Relaxed crystal structures

RbNdSe2 (R-3m), relaxed in r2SCAN+rVV10:
{"group": "R-3m", "cell": {"a": 4.335, "c": 23.738}, "sites": [["Rb", "3a", 0, 0, 0], ["Nd", "3b", 0, 0, 0.5], ["Se", "6c", 0, 0, 0.2346]]}

TmCuSe2 (P3m1), relaxed in r2SCAN+rVV10:
{"group": "P3m1", "cell": {"a": 4.014, "c": 6.328}, "sites": [["Tm", "1a", 0, 0, 0], ["Cu", "1b", "1/3", "2/3", 0.3843], ["Se", "1b", "1/3", "2/3", 0.7646], ["Se", "1c", "2/3", "1/3", 0.2695]]}

AuInSe2 (I-42d), relaxed in r2SCAN+rVV10:
{"group": "I-42d", "cell": {"a": 6.032, "c": 11.963}, "sites": [["Au", "4a", 0, 0, 0], ["In", "4b", 0, 0, 0.5], ["Se", "8d", 0.2474, 0.25, 0.125]]}
